Relaxed surfaces of LuSi2 (Cmcm)

Miller indices refer to the conventional cell with roughly a = 3.9 Å, b = 14.9 Å, c = 3.8 Å. A slab's termination, or an adsorbate's site, needn't be the most stable one. Unless it was free, the lattice is the bulk crystal's, which may come from another functional.

A (010) slab (8 Lu and 16 Si atoms), relaxed in r2SCAN with the first 8 atoms held:
24
Lattice="3.7895 0 0 0 7.4485 0 0 0 28.7355" pbc="T T F"
Si 1.895 0.931 13.188
Si 1.895 4.655 13.188
Si 0 2.793 13.251
Si 0 6.517 13.251
Lu 1.895 2.793 15.484
Lu 1.895 6.517 15.484
Si 0 0.931 16.438
Si 0 4.655 16.438
Lu 0 2.794 7.871
Lu 0 6.52 7.87
Si 1.895 0.933 8.556
Si 1.895 4.657 8.554
Si 1.895 2.794 10.048
Si 1.895 6.519 10.046
Lu 0 0.931 10.963
Lu 0 4.658 10.967
Si 0 2.78 17.856
Si 0 6.546 17.915
Lu 1.895 4.639 18.713
Lu 1.895 0.972 18.853
Si 0 4.643 20.983
Si 0 7.176 20.995
Si 1.895 3.249 21.227
Si 1.895 0.912 21.843

A (061) slab (10 Lu and 20 Si atoms), relaxed in r2SCAN:
30
Lattice="3.7895 0 0 1.8947 13.6629 0 0 0 26.9785" pbc="T T F"
Si 3.789 3.327 8.915
Si 3.789 5.636 8.986
Lu 1.895 7.662 9.177
Si 1.895 12.688 9.342
Lu 1.895 1.243 9.406
Si 1.895 10.422 9.867
Si 3.789 9.145 10.788
Lu 1.895 4.754 10.958
Si 3.789 2.67 11.222
Si 3.789 0.356 11.345
Lu 3.789 11.928 11.585
Si 1.895 7.47 12.041
Si 3.789 6.004 12.914
Lu 1.895 1.716 13.176
Si 1.895 10.913 13.407
Si 1.895 13.284 13.572
Lu 3.789 8.819 13.802
Si 1.895 4.53 14.064
Si 3.789 3.064 14.938
Lu 3.789 12.269 15.393
Si 1.895 10.179 15.633
Si 1.895 7.864 15.756
Lu 3.789 5.78 16.021
Si 1.895 1.389 16.191
Si 3.789 0.112 17.111
Lu 3.789 9.291 17.573
Si 1.895 11.51 17.636
Lu 3.789 2.872 17.801
Si 1.895 4.898 17.993
Si 1.895 7.207 18.063
